Relaxed structures: Fm-3m K2O(111) on P63/mmc GaSe(0001)

3 cells of K2O(111) on 4 of GaSe(0001), with [11-2] along [11-20]; the film is strained by −3.1% and −3.1% in the plane and +3.8% along its normal. The learned potential PET-MAD placed the film on the substrate, for up to three pairs of terminations. DFT then relaxed up to 6 Å on each side of the interface, with the rest of the substrate held and the rest of the film rigid, and the same atoms of each slab alone.

The interface (24 Ga, 30 K, 15 O and 24 Se atoms), relaxed in r2SCAN+rVV10:
93
Lattice="7.515 0 0 -3.7575 6.5082 0 0 0 56" pbc="T T F"
Se -0.001 2.173 7.371
Se 3.756 2.173 7.371
Se -1.88 5.427 7.371
Se 1.878 5.427 7.371
Ga 1.877 1.087 8.534
Ga 5.634 1.087 8.534
Ga -0.002 4.341 8.534
Ga 3.755 4.341 8.534
Ga 1.88 1.084 10.975
Ga 5.637 1.084 10.975
Ga 0.001 4.339 10.975
Ga 3.759 4.339 10.975
Se 0 2.169 12.136
Se 3.758 2.169 12.136
Se -1.879 5.423 12.136
Se 1.879 5.423 12.136
Se 1.879 1.085 15.396
Se 5.636 1.085 15.396
Se 0 4.339 15.396
Se 3.757 4.339 15.396
Ga 0 2.169 16.555
Ga 3.758 2.169 16.555
Ga -1.879 5.423 16.555
Ga 1.879 5.423 16.555
Ga 0 2.169 18.988
Ga 3.758 2.169 18.988
Ga -1.879 5.423 18.988
Ga 1.879 5.423 18.988
Se 1.879 1.085 20.148
Se 5.636 1.085 20.148
Se 0 4.339 20.148
Se 3.757 4.339 20.148
Se 0 2.169 23.407
Se 3.758 2.169 23.407
Se -1.879 5.423 23.407
Se 1.879 5.423 23.407
Ga 1.878 1.079 24.555
Ga 5.643 1.082 24.555
Ga 0.002 4.338 24.561
Ga 3.759 4.342 24.555
Ga 1.869 1.074 26.985
Ga 5.655 1.071 26.985
Ga 0.004 4.334 26.999
Ga 3.763 4.356 26.985
Se 3.76 2.171 28.108
Se 0.002 2.163 28.184
Se -1.879 5.423 28.185
Se 1.88 5.424 28.184
K 0.009 4.308 31.264
K 3.766 6.484 31.262
K 3.759 2.14 31.41
O 6.272 2.14 32.46
O 2.508 4.312 32.46
O -1.249 6.477 32.46
K 1.238 2.14 33.342
K -2.49 4.326 33.331
K 1.268 6.462 33.332
K 6.266 2.14 35.217
K 2.52 4.306 35.216
K -1.238 6.481 35.215
O 1.263 2.139 36.212
O 5.022 4.309 36.213
O 1.264 6.477 36.213
K 3.77 2.139 37.152
K 0.012 4.308 37.152
K 3.77 6.478 37.152
K 1.264 2.14 39.019
K 5.022 4.309 39.019
K 1.264 6.479 39.019
O 3.771 2.14 39.985
O 0.014 4.309 39.985
O 3.771 6.479 39.985
K 6.275 2.139 40.947
K 2.517 4.308 40.947
K -1.24 6.478 40.947
K 3.769 2.14 42.813
K 0.012 4.309 42.813
K 3.769 6.479 42.813
O 6.279 2.138 43.756
O 2.521 4.307 43.756
O -1.236 6.476 43.756
K 1.264 2.136 44.729
K 5.021 4.306 44.729
K 1.264 6.475 44.729
K 6.28 2.138 46.588
K 2.522 4.307 46.588
K -1.235 6.477 46.588
O 1.268 2.135 47.543
O 5.026 4.304 47.543
O 1.268 6.474 47.543
K 3.775 2.134 48.64
K 0.018 4.303 48.64
K 3.775 6.473 48.64

The strained slab of Fm-3m K2O(111) alone (30 K and 15 O atoms), relaxed in r2SCAN+rVV10:
45
Lattice="7.515 0 0 -3.7575 6.5082 0 0 0 30.72" pbc="T T F"
K 3.771 2.136 6.744
K 0.014 4.305 6.744
K 3.771 6.475 6.744
O 6.278 2.137 7.786
O 2.52 4.306 7.786
O -1.237 6.475 7.786
K 1.267 2.136 8.745
K 5.025 4.306 8.745
K 1.267 6.475 8.745
K 6.279 2.137 10.603
K 2.522 4.307 10.603
K -1.236 6.476 10.603
O 1.27 2.138 11.561
O -2.487 4.307 11.561
O 1.27 6.476 11.561
K 3.776 2.138 12.53
K 0.019 4.307 12.53
K -3.739 6.476 12.53
K 1.271 2.139 14.397
K -2.487 4.308 14.397
K 1.271 6.478 14.397
O 3.778 2.139 15.364
O 0.02 4.308 15.364
O -3.737 6.478 15.364
K -1.234 2.138 16.325
K 2.524 4.307 16.325
K -1.234 6.476 16.325
K 3.776 2.139 18.191
K 0.018 4.308 18.191
K -3.74 6.478 18.191
O -1.23 2.137 19.134
O 2.528 4.306 19.134
O -1.23 6.475 19.134
K 1.27 2.135 20.107
K 5.028 4.304 20.107
K 1.27 6.474 20.107
K -1.229 2.137 21.966
K 2.529 4.306 21.966
K -1.229 6.475 21.966
O 1.275 2.134 22.921
O -2.483 4.303 22.921
O 1.275 6.473 22.921
K 3.781 2.133 24.018
K 0.024 4.302 24.018
K -3.734 6.472 24.018
